Relaxed point defects in InSc3O10Ba6S4Cu4 (Amm2)

Each is one defect in a periodic cell, named by the atoms that it adds and removes. Nearby atoms may have rearranged, and its site needn't be the most stable one. Unless it was free, the lattice is the bulk crystal's, which may come from another functional.

Cu in place of one O atom (Ba24Cu17In4O39S16Sc12, charge -2, atomic moments summing to 0.5 μB), loosely relaxed in r2SCAN:
112
Lattice="0 -11.7375 0 -11.7375 0 0 -5.8687 2.9344 -13.6536" pbc="T T T"
Ba -5.891 -5.913 -13.636
Ba -5.852 0.021 -13.609
Ba -14.71 2.917 -13.619
O -7.615 -7.375 -11.851
Sc -8.822 -5.832 -11.752
Sc -14.459 -5.697 -11.795
In -11.735 -8.783 -11.654
Sc -14.639 -0.058 -11.729
Sc -8.832 -0.044 -11.724
O -15.968 -4.291 -11.642
In -5.87 -2.978 -11.637
In -11.705 -2.924 -11.64
In -5.969 -8.855 -11.479
O -16.04 1.311 -11.541
O -7.396 1.314 -11.485
O -13.219 -7.316 -11.398
O -7.389 -1.509 -11.375
O -13.193 1.42 -11.424
O -10.243 1.454 -11.394
O -10.301 -7.257 -11.33
O -10.205 -4.365 -11.315
O -16.14 -1.453 -11.344
O -13.206 -1.473 -11.322
O -10.265 -1.434 -11.338
O -7.274 -4.523 -11.214
O -13.108 -4.375 -11.155
Cu -16.23 -7.12 -11.01
Ba -8.761 -8.783 -9.762
Ba -5.856 0.045 -9.685
Ba -14.667 -8.88 -9.598
Ba -11.722 -5.885 -9.578
Ba -14.688 -2.941 -9.632
Ba -8.786 -2.941 -9.61
Ba -11.734 0.008 -9.647
Ba -5.976 -5.785 -9.177
S -11.751 -8.851 -8.09
S -11.716 -2.894 -8.052
S -14.65 -0.014 -8.072
S -8.815 0.026 -8.103
S -5.843 -2.823 -8.031
S -8.883 -5.924 -7.947
S -14.602 -5.806 -7.919
S -5.86 -8.809 -7.668
Cu -7.69 -7.629 -6.874
Cu -10.264 -10.27 -6.82
Cu -10.348 -7.485 -6.825
Cu -13.157 -7.399 -6.782
Cu -4.171 -7.386 -6.777
Cu -10.337 -4.367 -6.785
Cu -13.157 -4.309 -6.781
Cu -13.179 -1.444 -6.793
Cu -10.279 -1.416 -6.805
Cu -7.338 -1.381 -6.817
Cu -4.367 -1.426 -6.787
Cu -4.362 1.301 -6.787
Cu -13.201 1.428 -6.795
Cu -7.428 1.377 -6.825
Cu -4.286 -4.256 -6.724
Cu -7.367 -4.23 -6.718
S -5.843 -5.737 -5.593
S -2.857 -8.853 -5.456
S -11.729 -5.883 -5.492
S -8.834 -2.882 -5.532
S -2.893 -2.849 -5.457
S -11.726 0.007 -5.515
S -8.912 -8.875 -5.37
S -5.872 -0.042 -5.437
Ba -5.857 -8.779 -4.131
Ba -8.803 -5.859 -4.076
Ba -2.933 -5.844 -4.066
Ba -11.744 -8.825 -3.963
Ba -11.728 -2.927 -3.992
Ba -5.859 -2.926 -4.022
Ba -8.815 -0.02 -3.982
Ba -2.91 0.015 -3.975
O -7.304 -10.259 -2.383
O -7.326 -7.323 -2.421
O -4.414 -7.32 -2.396
O -1.484 -7.311 -2.367
O -7.333 -4.401 -2.359
O -4.398 -10.24 -2.306
O -10.262 -7.329 -2.28
O -10.259 -4.417 -2.307
O -4.399 -4.398 -2.303
O -1.477 -4.397 -2.341
O -10.259 -1.493 -2.299
O -7.328 -1.48 -2.291
O -4.396 -1.469 -2.314
O -1.47 -1.47 -2.295
O -10.255 -10.284 -2.235
O -1.467 -10.262 -2.207
Sc -8.775 -8.804 -2.085
Sc -2.935 -8.764 -2.059
Sc -5.876 -5.866 -2.075
Sc -5.868 0.008 -2.061
Sc -11.752 -5.871 -2.04
Sc -8.793 -2.947 -2.039
Sc -2.929 -2.934 -2.043
Sc -11.725 -0.024 -1.962
Ba -5.822 -8.827 -0.174
O -8.598 -8.741 -0.129
O -3.032 -8.59 -0.09
Ba -8.846 -5.866 -0.138
O -5.904 -5.903 -0.094
O -0.109 -5.861 -0.084
Ba -2.942 -5.839 -0.109
O -8.738 -3.04 -0.068
O -2.984 -2.984 -0.058
Ba -5.877 -2.903 -0.074
O -5.846 0.016 -0.098
Ba -2.912 -0.01 -0.058
O -11.718 -0.138 -0.04

Cu in place of one O atom (Ba24Cu17In4O39S16Sc12, charge -4, atomic moments summing to 0.5 μB), loosely relaxed in r2SCAN:
112
Lattice="0 -11.7375 0 -11.7375 0 0 -5.8687 2.9344 -13.6536" pbc="T T T"
Ba -5.92 -5.844 -13.55
Ba -8.749 -2.918 -13.624
Ba -5.851 -0.088 -13.56
Ba -14.697 2.925 -13.649
O -15.909 -4.389 -12.087
O -7.74 -7.523 -11.894
Sc -8.905 -5.92 -11.791
Sc -14.454 -5.725 -11.834
Sc -14.582 0.001 -11.772
Sc -8.83 0.012 -11.755
In -11.726 -8.765 -11.667
O -16 -1.404 -11.725
In -11.714 -2.898 -11.627
O -7.469 -1.458 -11.609
In -5.948 -8.818 -11.527
O -13.241 -7.343 -11.369
O -7.397 -4.694 -11.421
In -5.787 -3.07 -11.377
O -16.013 1.324 -11.377
O -13.146 1.45 -11.388
O -10.227 1.496 -11.388
O -10.238 -4.362 -11.334
O -10.259 -1.405 -11.329
O -7.336 1.304 -11.335
O -10.369 -7.255 -11.187
O -13.144 -4.357 -11.183
O -13.191 -1.442 -11.249
Cu -16.282 -7.016 -10.848
Ba -5.817 -0.175 -9.777
Ba -8.738 -8.783 -9.728
Ba -14.788 -2.945 -9.714
Ba -8.676 -2.942 -9.726
Ba -14.668 -8.862 -9.593
Ba -11.766 -5.856 -9.552
Ba -11.709 0.03 -9.635
Ba -6.011 -5.546 -9.127
S -11.738 -8.823 -8.079
S -11.703 -2.88 -8.054
S -8.819 0.043 -8.062
S -8.919 -5.917 -7.962
S -14.617 0.011 -8.038
S -5.863 -8.814 -7.8
S -14.587 -5.805 -7.839
S -5.873 -2.829 -7.516
Cu -7.258 1.322 -6.872
Cu -4.487 1.269 -6.851
Cu -13.145 -10.247 -6.783
Cu -10.271 -10.232 -6.798
Cu -10.324 -7.467 -6.781
Cu -7.537 -7.482 -6.786
Cu -4.263 -7.38 -6.764
Cu -13.146 -4.263 -6.777
Cu -10.323 -4.319 -6.776
Cu -13.213 -1.52 -6.8
Cu -10.201 -1.485 -6.808
Cu -4.236 -1.366 -6.8
Cu -7.451 -1.304 -6.796
Cu -13.156 -7.412 -6.749
Cu -7.635 -4.39 -6.685
Cu -4.17 -4.27 -6.731
S -5.914 -5.867 -5.552
S -2.864 -8.838 -5.455
S -11.706 -5.881 -5.478
S -11.727 -0.007 -5.536
S -8.887 -8.83 -5.412
S -8.886 -2.907 -5.393
S -2.846 -2.872 -5.336
S -5.862 0.023 -5.347
Ba -5.868 -8.772 -4.126
Ba -5.865 -2.937 -4.119
Ba -8.833 -5.885 -3.996
Ba -2.928 -5.861 -4.045
Ba -11.725 -2.951 -3.956
Ba -8.82 0.007 -4.019
Ba -2.9 0.028 -4.013
Ba -11.739 -8.818 -3.943
O -7.303 -10.26 -2.433
O -4.429 -7.324 -2.397
O -1.488 -7.327 -2.351
O -7.324 -4.387 -2.392
O -7.315 -1.464 -2.369
O -4.405 -1.47 -2.362
O -10.258 -10.301 -2.286
O -4.398 -10.246 -2.348
O -7.325 -7.336 -2.348
O -4.41 -4.387 -2.339
O -1.481 -4.408 -2.304
O -10.247 -1.475 -2.344
O -1.474 -1.46 -2.334
O -1.471 -10.276 -2.229
O -10.271 -7.347 -2.231
O -10.265 -4.412 -2.209
Sc -8.787 -8.827 -2.069
Sc -2.945 -8.772 -2.079
Sc -5.869 -5.848 -2.062
Sc -8.778 -2.917 -2.077
Sc -2.93 -2.936 -2.081
Sc -5.869 0.01 -2.123
Sc -11.769 -5.886 -1.952
Sc -11.718 -0.038 -1.971
O -8.545 -8.994 -0.154
Ba -5.845 -8.802 -0.237
Ba -2.92 -0.024 -0.16
O -5.841 -11.704 -0.134
O -3.117 -8.675 -0.129
Ba -8.867 -5.795 -0.11
O -5.907 -5.841 -0.085
O -8.619 -2.872 -0.114
Ba -5.842 -2.886 -0.141
O -3.014 -2.88 -0.098
O -11.69 -0.198 -0.051
O -0.17 -5.898 -0.025

Cu in place of one S atom (Ba24Cu17In4O40S15Sc12, charge +1), loosely relaxed in r2SCAN:
112
Lattice="0 -11.7375 0 -11.7375 0 0 -5.8687 2.9344 -13.6536" pbc="T T T"
Sc -14.669 -5.873 -11.684
Sc -8.803 -5.873 -11.684
Sc -14.671 0.005 -11.686
Sc -8.799 0.005 -11.683
In -11.738 -8.803 -11.615
In -5.867 -8.802 -11.613
In -11.742 -2.935 -11.614
In -5.863 -2.936 -11.613
O -16.115 -7.31 -11.352
O -10.245 -4.426 -11.373
O -7.359 -4.428 -11.373
O -16.111 -1.442 -11.35
O -13.233 -1.445 -11.353
O -10.243 -1.444 -11.38
O -7.359 -1.446 -11.371
O -16.116 1.443 -11.355
O -13.227 1.443 -11.355
O -13.226 -7.312 -11.347
O -10.246 -7.314 -11.345
O -7.361 -7.315 -11.348
O -16.11 -4.428 -11.349
O -13.229 -4.429 -11.347
O -10.241 1.448 -11.348
O -7.36 1.447 -11.346
Ba -11.731 -0.011 -9.658
Ba -14.674 -8.807 -9.618
Ba -8.8 -8.799 -9.617
Ba -11.727 -5.86 -9.644
Ba -5.877 -5.866 -9.649
Ba -14.671 -2.936 -9.622
Ba -8.807 -2.939 -9.636
Ba -5.873 -0.005 -9.649
S -8.803 -5.866 -8.084
S -11.738 -2.938 -8.089
S -5.877 -2.939 -8.089
S -8.802 -0.009 -8.096
S -11.756 -8.812 -8.013
S -5.852 -8.809 -8.011
S -14.672 -5.893 -8.012
S -14.668 0.015 -8.01
Cu -13.091 -7.236 -6.874
Cu -4.52 -7.227 -6.886
Cu -4.512 1.349 -6.875
Cu -13.091 1.352 -6.875
Cu -10.234 -7.291 -6.788
Cu -7.367 -7.283 -6.805
Cu -13.173 -4.363 -6.787
Cu -10.266 -4.391 -6.805
Cu -7.342 -4.403 -6.811
Cu -4.454 -4.37 -6.806
Cu -13.153 -1.505 -6.808
Cu -10.273 -1.469 -6.821
Cu -7.346 -1.479 -6.803
Cu -4.458 -1.516 -6.792
Cu -10.235 1.399 -6.807
Cu -7.389 1.411 -6.789
Cu -2.934 -8.807 -5.868
S -8.804 -8.806 -5.552
S -8.806 -2.934 -5.556
S -11.732 -5.863 -5.524
S -5.871 -5.864 -5.508
S -2.938 -2.934 -5.547
S -11.727 -0.009 -5.507
S -5.879 -0.009 -5.523
Ba -11.719 -8.806 -4.02
Ba -5.881 -8.805 -4.017
Ba -8.798 -5.867 -3.997
Ba -2.928 -5.856 -4.012
Ba -11.731 -2.933 -3.997
Ba -5.869 -2.938 -3.995
Ba -8.801 -0.008 -3.994
Ba -2.931 -0.02 -4.019
O -10.265 -10.266 -2.292
O -7.333 -10.268 -2.296
O -4.391 -10.268 -2.334
O -1.469 -10.266 -2.331
O -10.265 -7.344 -2.296
O -7.333 -7.344 -2.295
O -4.391 -7.346 -2.327
O -1.467 -7.348 -2.327
O -10.265 -4.403 -2.286
O -7.332 -4.403 -2.281
O -4.392 -4.402 -2.287
O -1.467 -4.401 -2.293
O -10.266 -1.47 -2.279
O -7.332 -1.471 -2.284
O -4.393 -1.471 -2.296
O -1.467 -1.469 -2.294
Sc -8.797 -8.806 -2.006
Sc -2.931 -8.806 -2.007
Sc -11.738 -5.876 -2.013
Sc -5.86 -5.877 -2.016
Sc -8.799 -2.937 -2.007
Sc -2.929 -2.935 -2.007
Sc -11.738 0.004 -2.015
Sc -5.859 0.003 -2.014
O -11.735 -5.882 -0.054
O -5.865 -5.886 -0.055
O -11.747 0.01 -0.053
O -5.854 0.01 -0.054
Ba -11.732 -8.802 -0.034
O -8.798 -8.805 -0.017
Ba -5.866 -8.805 -0.037
O -2.932 -8.814 -0.021
Ba -8.8 -5.871 -0.034
Ba -2.928 -5.865 -0.014
Ba -11.737 -2.94 -0.044
O -8.801 -2.935 -0.017
Ba -5.862 -2.937 -0.041
O -2.929 -2.922 -0.017
Ba -8.797 0 -0.034
Ba -2.931 -0.005 -0.024

Cu in place of one S atom (Ba24Cu17In4O40S15Sc12, charge -1), loosely relaxed in r2SCAN:
112
Lattice="0 -11.7375 0 -11.7375 0 0 -5.8687 2.9344 -13.6536" pbc="T T T"
Ba -14.761 -8.804 -13.577
Ba -8.708 -8.804 -13.576
O -5.866 -8.806 -13.629
Ba -5.867 -5.966 -13.572
Ba -5.868 0.092 -13.576
Sc -14.645 -5.84 -11.691
Sc -8.828 -5.838 -11.693
Sc -14.642 -0.034 -11.697
Sc -8.834 -0.034 -11.698
In -11.737 -8.806 -11.609
In -11.738 -2.935 -11.602
In -5.869 -2.935 -11.618
O -16.066 -7.26 -11.537
O -7.41 -7.262 -11.54
O -16.06 1.391 -11.545
O -7.414 1.387 -11.542
O -13.216 -7.305 -11.352
O -10.259 -7.303 -11.358
O -16.11 -1.455 -11.357
O -13.218 1.434 -11.354
O -10.256 1.434 -11.35
In -5.869 -8.807 -11.265
O -16.11 -4.415 -11.346
O -13.215 -4.415 -11.306
O -10.261 -4.415 -11.311
O -7.364 -4.416 -11.349
O -13.215 -1.458 -11.307
O -10.261 -1.459 -11.305
O -7.368 -1.457 -11.349
Ba -14.658 -8.8 -9.655
Ba -8.82 -8.803 -9.656
Ba -5.868 -0.02 -9.66
Ba -11.738 -5.865 -9.6
Ba -5.87 -5.852 -9.647
Ba -14.672 -2.931 -9.605
Ba -8.808 -2.938 -9.604
Ba -11.735 -0.009 -9.606
Cu -5.873 -8.814 -8.548
S -11.735 -8.808 -8.091
S -8.762 -5.918 -8.061
S -5.867 -2.931 -8.075
S -14.719 0.049 -8.077
S -8.759 0.046 -8.061
S -14.715 -5.915 -8.049
S -11.741 -2.927 -8.032
Cu -7.139 -10.077 -6.79
Cu -4.618 -10.07 -6.786
Cu -7.13 -7.563 -6.792
Cu -4.615 -7.558 -6.803
Cu -13.192 -7.355 -6.826
Cu -10.283 -7.351 -6.806
Cu -13.222 -4.428 -6.801
Cu -10.253 -4.438 -6.797
Cu -7.348 -4.395 -6.823
Cu -4.394 -4.388 -6.833
Cu -7.346 -1.46 -6.822
Cu -4.385 -1.45 -6.811
Cu -13.252 -1.413 -6.784
Cu -10.246 -1.424 -6.794
Cu -13.206 1.456 -6.811
Cu -10.279 1.462 -6.816
S -8.809 -8.813 -5.56
S -2.931 -8.816 -5.569
S -11.739 -5.881 -5.555
S -5.869 -5.875 -5.584
S -8.808 -2.932 -5.556
S -2.931 -2.925 -5.553
S -11.741 0.01 -5.551
S -5.87 -0.004 -5.56
Ba -11.734 -8.811 -3.981
Ba -5.864 -8.804 -3.969
Ba -8.796 -5.878 -4.042
Ba -2.935 -5.875 -4.047
Ba -11.736 -2.932 -3.994
Ba -5.866 -2.935 -4.037
Ba -8.803 0.001 -3.989
Ba -2.932 0.003 -3.982
O -10.265 -10.27 -2.258
O -7.329 -10.262 -2.305
O -4.402 -10.262 -2.302
O -1.465 -10.268 -2.257
O -10.252 -7.33 -2.322
O -7.334 -7.331 -2.309
O -4.395 -7.329 -2.309
O -1.478 -7.329 -2.327
O -10.25 -4.414 -2.331
O -7.329 -4.406 -2.329
O -4.401 -4.407 -2.331
O -1.48 -4.414 -2.332
O -10.264 -1.471 -2.263
O -7.324 -1.485 -2.325
O -4.408 -1.486 -2.321
O -1.468 -1.472 -2.264
Sc -8.803 -8.802 -2.002
Sc -2.927 -8.801 -2.004
Sc -11.734 -5.869 -2.013
Sc -5.864 -5.865 -2.016
Sc -8.797 -2.94 -2.014
Sc -2.932 -2.942 -2.015
Sc -5.866 -0.009 -1.999
Sc -11.735 -0.005 -1.927
O -11.736 -5.868 -0.056
Ba -8.819 -5.868 -0.068
O -5.866 -5.862 -0.05
Ba -2.911 -5.869 -0.069
Ba -5.866 -2.916 -0.059
Ba -5.864 -8.825 -0.037
O -8.731 -8.726 -0.026
O -2.999 -8.725 -0.028
O -8.726 -3.013 -0.035
O -3.007 -3.015 -0.035
O -5.868 -0.009 -0.046

Cu in place of one S atom (Ba24Cu17In4O40S15Sc12, charge -3), loosely relaxed in r2SCAN:
112
Lattice="0 -11.7375 0 -11.7375 0 0 -5.8687 2.9344 -13.6536" pbc="T T T"
Ba -5.868 -5.978 -13.6
Ba -5.865 0.108 -13.566
O -5.865 2.92 -13.632
Ba -14.761 -8.806 -13.538
Ba -8.712 -8.81 -13.542
Sc -8.861 -5.851 -11.717
Sc -14.625 -5.849 -11.718
In -5.872 -2.933 -11.665
Sc -14.633 -0.021 -11.693
Sc -8.837 -0.024 -11.696
In -11.738 -8.793 -11.592
O -7.422 -7.243 -11.554
In -11.74 -2.949 -11.633
O -16.06 -7.24 -11.547
O -16.056 1.383 -11.523
O -7.418 1.381 -11.524
O -16.083 -4.388 -11.438
O -7.404 -4.387 -11.446
O -16.084 -1.479 -11.414
O -7.389 -1.479 -11.401
O -10.258 1.435 -11.354
O -13.231 -7.313 -11.314
O -10.25 -7.314 -11.308
O -13.216 -4.415 -11.29
O -10.267 -4.416 -11.294
O -13.206 -1.461 -11.335
O -10.269 -1.461 -11.333
O -13.216 1.438 -11.345
In -5.872 -8.799 -11.134
Ba -5.885 -5.798 -9.772
Ba -5.858 -0.059 -9.733
Ba -14.738 -8.799 -9.554
Ba -8.744 -8.801 -9.558
Ba -11.743 -5.878 -9.596
Ba -14.673 -2.94 -9.624
Ba -8.806 -2.942 -9.622
Ba -11.736 0.003 -9.612
Cu -5.877 -8.784 -8.322
S -11.738 -8.818 -8.106
S -11.743 -2.928 -8.077
S -5.869 -2.933 -8.065
S -14.643 -0.049 -8.068
S -14.649 -5.843 -7.989
S -8.853 -5.807 -8.015
S -8.815 -0.033 -8.031
Cu -7.122 -7.085 -7.078
Cu -4.753 -6.996 -7.063
Cu -6.999 1.18 -7.04
Cu -4.625 1.269 -7.044
Cu -10.293 -10.274 -6.779
Cu -13.175 -7.397 -6.776
Cu -10.311 -7.382 -6.762
Cu -13.177 -4.351 -6.779
Cu -7.265 -4.424 -6.775
Cu -4.464 -4.375 -6.777
Cu -10.312 -4.343 -6.793
Cu -13.21 -1.485 -6.809
Cu -10.264 -1.513 -6.791
Cu -7.292 -1.463 -6.762
Cu -4.434 -1.429 -6.769
Cu -13.187 1.428 -6.772
S -2.841 -8.858 -5.522
S -8.887 -8.814 -5.527
S -11.739 -5.863 -5.521
S -8.799 -2.93 -5.51
S -2.928 -2.926 -5.515
S -11.728 -0.035 -5.532
S -5.865 -5.701 -5.288
S -5.857 -0.169 -5.309
Ba -5.865 -8.812 -4.22
Ba -2.922 -5.892 -4.052
Ba -11.737 -8.828 -3.973
Ba -8.811 -5.881 -4.048
Ba -11.731 -2.924 -3.975
Ba -8.81 0.005 -3.991
Ba -2.914 0.004 -3.983
Ba -5.865 -2.93 -3.946
O -7.316 -10.25 -2.351
O -7.327 -7.346 -2.361
O -4.407 -7.348 -2.362
O -4.414 -10.253 -2.35
O -10.254 -7.332 -2.289
O -1.478 -7.335 -2.291
O -10.257 -4.409 -2.32
O -7.345 -4.408 -2.254
O -4.385 -4.41 -2.256
O -1.476 -4.412 -2.33
O -10.267 -1.475 -2.252
O -1.459 -1.479 -2.251
O -10.262 -10.273 -2.229
O -1.468 -10.275 -2.216
O -7.338 -1.475 -2.245
O -4.39 -1.477 -2.24
Sc -5.866 -5.882 -2.07
Sc -8.782 -8.806 -2.04
Sc -2.95 -8.808 -2.043
Sc -11.735 -5.871 -2.027
Sc -8.802 -2.936 -2.003
Sc -2.925 -2.942 -2.004
Sc -5.864 0.01 -2.02
Sc -11.732 -0.008 -1.917
Ba -5.868 -8.814 -0.169
O -8.686 -8.745 -0.052
O -3.054 -8.747 -0.053
Ba -8.813 -5.868 -0.079
O -5.869 -5.922 -0.079
Ba -2.924 -5.873 -0.081
O -11.741 -5.845 -0.083
Ba -5.862 -2.92 -0.061
O -5.87 -11.695 -0.045
O -8.743 -2.992 -0.026
O -2.981 -3.003 -0.027

Cu in place of one S atom (Ba24Cu17In4O40S15Sc12, charge -2, atomic moments summing to 0.5 μB), loosely relaxed in r2SCAN:
112
Lattice="0 -11.7375 0 -11.7375 0 0 -5.8687 2.9344 -13.6536" pbc="T T T"
Ba -14.76 -8.805 -13.571
Ba -8.717 -8.804 -13.572
Ba -5.868 -5.959 -13.564
Ba -5.866 0.085 -13.56
O -5.87 2.924 -13.635
Sc -14.651 -5.846 -11.697
Sc -8.834 -5.838 -11.7
Sc -14.643 -0.037 -11.702
Sc -8.826 -0.029 -11.699
In -11.739 -8.807 -11.624
O -7.423 -7.255 -11.551
In -11.739 -2.936 -11.607
In -5.87 -2.937 -11.61
O -16.054 1.381 -11.55
O -16.062 -7.258 -11.54
O -7.417 1.386 -11.539
O -13.209 -7.299 -11.384
O -10.273 -7.294 -11.375
O -16.107 -4.413 -11.363
O -7.374 -4.412 -11.352
O -16.104 -1.462 -11.354
O -7.371 -1.461 -11.363
O -13.207 1.421 -11.375
O -10.267 1.426 -11.385
O -13.218 -4.414 -11.315
O -10.265 -4.41 -11.322
O -13.213 -1.464 -11.321
O -10.26 -1.457 -11.317
In -5.871 -8.805 -11.227
Ba -14.647 -8.821 -9.657
Ba -8.833 -8.789 -9.656
Ba -11.746 -5.869 -9.608
Ba -5.888 -5.875 -9.635
Ba -14.672 -2.942 -9.606
Ba -8.805 -2.93 -9.606
Ba -11.734 -0.004 -9.612
Ba -5.853 0 -9.639
Cu -5.869 -8.812 -8.541
S -11.742 -8.809 -8.074
S -8.837 -5.847 -8.059
S -5.869 -2.926 -8.066
S -14.641 -0.025 -8.076
S -8.769 0.047 -8.05
S -14.704 -5.909 -8.042
S -11.735 -2.928 -8.046
Cu -4.601 -10.038 -6.852
Cu -7.132 -7.586 -6.861
Cu -10.273 -10.27 -6.799
Cu -7.155 -10.062 -6.803
Cu -4.591 -7.567 -6.805
Cu -13.208 -7.363 -6.803
Cu -10.266 -7.354 -6.803
Cu -13.214 -4.42 -6.804
Cu -10.271 -4.401 -6.83
Cu -7.347 -4.414 -6.814
Cu -4.398 -4.391 -6.827
Cu -13.206 -1.443 -6.814
Cu -10.251 -1.428 -6.786
Cu -7.346 -1.448 -6.807
Cu -4.381 -1.425 -6.794
Cu -13.229 1.45 -6.793
S -5.875 -5.863 -5.573
S -8.851 -8.804 -5.498
S -2.885 -8.824 -5.493
S -11.744 -5.873 -5.541
S -8.803 -2.919 -5.541
S -2.928 -2.933 -5.542
S -11.731 0.004 -5.53
S -5.858 -0.006 -5.548
Ba -11.736 -8.818 -3.973
Ba -5.866 -8.802 -3.998
Ba -8.795 -5.875 -4.047
Ba -2.939 -5.877 -4.043
Ba -11.733 -2.924 -3.993
Ba -5.866 -2.939 -4.035
Ba -8.809 0.004 -3.989
Ba -2.922 0.004 -3.992
O -7.329 -10.265 -2.308
O -4.402 -10.265 -2.306
O -10.255 -7.327 -2.303
O -7.334 -7.33 -2.316
O -4.399 -7.33 -2.318
O -1.476 -7.327 -2.305
O -10.254 -4.411 -2.326
O -7.328 -4.407 -2.327
O -4.401 -4.408 -2.325
O -1.477 -4.411 -2.325
O -10.262 -1.474 -2.254
O -7.325 -1.483 -2.318
O -4.405 -1.484 -2.315
O -1.469 -1.475 -2.259
O -10.264 -10.271 -2.237
O -1.468 -10.271 -2.234
Sc -8.799 -8.8 -2.015
Sc -2.932 -8.8 -2.016
Sc -11.734 -5.868 -2.009
Sc -5.865 -5.868 -2.022
Sc -8.794 -2.943 -2.02
Sc -2.933 -2.943 -2.019
Sc -5.864 -0.006 -2.011
Sc -11.736 -0.007 -1.928
O -11.737 -5.861 -0.053
Ba -8.818 -5.876 -0.065
O -5.868 -5.867 -0.056
Ba -2.917 -5.871 -0.063
Ba -5.864 -2.919 -0.055
O -5.87 -0.006 -0.061
Ba -5.868 -8.823 -0.049
O -8.729 -8.728 -0.036
O -3.008 -8.724 -0.038
O -8.727 -3.02 -0.041
O -3 -3.015 -0.04

Cu in place of one S atom (Ba24Cu17In4O40S15Sc12, charge -4, atomic moments summing to 0.5 μB), loosely relaxed in r2SCAN:
112
Lattice="0 -11.7375 0 -11.7375 0 0 -5.8687 2.9344 -13.6536" pbc="T T T"
Ba -5.869 -5.98 -13.595
Ba -5.867 0.105 -13.552
O -5.871 2.908 -13.63
Ba -14.77 -8.803 -13.545
Ba -8.708 -8.808 -13.541
Sc -8.862 -5.851 -11.728
Sc -14.619 -5.844 -11.731
In -5.872 -2.932 -11.659
Sc -14.636 -0.026 -11.697
Sc -8.84 -0.032 -11.697
In -11.74 -8.793 -11.625
O -16.052 -7.236 -11.564
O -7.423 -7.239 -11.569
In -11.74 -2.951 -11.633
O -16.08 -4.385 -11.453
O -7.402 -4.389 -11.451
O -16.054 1.379 -11.536
O -7.426 1.375 -11.529
O -13.214 -7.302 -11.357
O -16.085 -1.479 -11.4
O -7.392 -1.482 -11.395
O -13.208 1.43 -11.381
O -10.275 1.423 -11.397
O -10.261 -7.31 -11.34
O -13.216 -4.411 -11.284
O -10.266 -4.416 -11.289
O -13.206 -1.462 -11.33
O -10.27 -1.467 -11.327
In -5.87 -8.8 -11.108
Ba -5.871 -5.813 -9.764
Ba -5.866 -0.047 -9.715
Ba -14.689 -8.788 -9.569
Ba -8.787 -8.808 -9.567
Ba -11.739 -5.886 -9.596
Ba -14.676 -2.939 -9.61
Ba -8.803 -2.948 -9.607
Ba -11.739 0.009 -9.61
Cu -5.862 -8.778 -8.348
S -11.73 -8.827 -8.053
S -11.744 -2.913 -8.104
S -5.863 -2.938 -8.051
S -14.593 -5.82 -7.984
S -8.881 -5.813 -7.979
S -14.618 -0.05 -8.041
S -8.851 -0.05 -8.04
Cu -7.105 -7.117 -7.152
Cu -4.693 -7.07 -7.115
Cu -7.038 1.256 -7.093
Cu -4.612 1.309 -7.126
Cu -7.241 -4.47 -6.789
Cu -4.465 -4.438 -6.782
Cu -13.143 -4.326 -6.784
Cu -10.353 -4.327 -6.816
Cu -13.196 -1.497 -6.809
Cu -10.279 -1.507 -6.793
Cu -7.293 -1.415 -6.776
Cu -4.453 -1.39 -6.761
Cu -13.231 -10.273 -6.737
Cu -10.24 -10.271 -6.741
Cu -13.187 -7.402 -6.744
Cu -10.271 -7.41 -6.732
S -11.736 -5.852 -5.496
S -8.802 -2.935 -5.523
S -2.934 -2.926 -5.515
S -11.736 -0.039 -5.514
S -8.948 -8.832 -5.373
S -2.778 -8.83 -5.38
S -5.855 -5.713 -5.277
S -5.88 -0.16 -5.302
Ba -5.867 -8.813 -4.269
Ba -8.809 -5.875 -4.061
Ba -2.921 -5.879 -4.054
Ba -11.734 -2.924 -3.972
Ba -5.868 -2.93 -3.965
Ba -8.816 -0.006 -3.987
Ba -2.923 -0.002 -3.989
Ba -11.739 -8.826 -3.939
O -7.32 -10.253 -2.351
O -4.42 -10.253 -2.356
O -7.326 -7.343 -2.368
O -4.409 -7.343 -2.361
O -10.255 -7.319 -2.257
O -1.481 -7.322 -2.252
O -10.254 -4.408 -2.326
O -7.346 -4.408 -2.262
O -4.388 -4.407 -2.258
O -1.477 -4.408 -2.329
O -10.267 -10.281 -2.19
O -1.475 -10.282 -2.19
O -10.27 -1.481 -2.241
O -7.34 -1.484 -2.244
O -4.394 -1.482 -2.244
O -1.466 -1.482 -2.247
Sc -8.784 -8.804 -2.063
Sc -2.955 -8.806 -2.061
Sc -5.868 -5.882 -2.079
Sc -11.734 -5.863 -2.019
Sc -8.803 -2.942 -2.003
Sc -2.929 -2.944 -2.004
Sc -5.868 0.009 -2.04
Sc -11.74 -0.014 -1.911
Ba -5.871 -8.819 -0.192
O -5.869 -11.697 -0.068
O -8.676 -8.735 -0.065
O -3.066 -8.744 -0.063
Ba -8.813 -5.877 -0.086
O -5.871 -5.92 -0.082
Ba -2.923 -5.882 -0.086
O -11.739 -5.811 -0.077
Ba -5.865 -2.917 -0.065
O -8.746 -3.011 -0.028
O -2.981 -3.017 -0.029
